Relaxed crystal structures

La2Zn5Sn (Cmcm), relaxed in r2SCAN:
{"group": "Cmcm", "cell": {"a": 4.541, "b": 16.719, "c": 9.099}, "sites": [["La", "4a", 0, 0, 0], ["La", "4c", 0, 0.2079, 0.25], ["Zn", "4c", 0, 0.3971, 0.25], ["Zn", "8f", 0, 0.1847, 0.6096], ["Zn", "8f", 0, 0.3432, 0.5129], ["Sn", "4c", 0, 0.5573, 0.25]]}

LaCuZn (P-62m), relaxed in r2SCAN:
{"group": "P-62m", "cell": {"a": 7.28, "c": 4.102}, "sites": [["La", "3f", 0.4188, 0, 0], ["Cu", "1a", 0, 0, 0], ["Cu", "2d", "1/3", "2/3", 0.5], ["Zn", "3g", 0.7761, 0, 0.5]]}

LaZn2Al2 (I4/mmm), relaxed in r2SCAN:
{"group": "I4/mmm", "cell": {"a": 4.245, "c": 10.96}, "sites": [["La", "2a", 0, 0, 0], ["Zn", "4e", 0, 0, 0.3866], ["Al", "4d", 0, 0.5, 0.25]]}

LaGa2Al2 (I4/mmm), no spin, relaxed in r2SCAN:
{"group": "I4/mmm", "cell": {"a": 4.265, "c": 11.145}, "sites": [["La", "2a", 0, 0, 0], ["Ga", "4e", 0, 0, 0.386], ["Al", "4d", 0, 0.5, 0.25]]}

LaNi2Zn3 (P6/mmm), relaxed in r2SCAN:
{"group": "P6/mmm", "cell": {"a": 5.266, "c": 4.031}, "sites": [["La", "1a", 0, 0, 0], ["Ni", "2c", "1/3", "2/3", 0], ["Zn", "3g", 0.5, 0, 0.5]]}
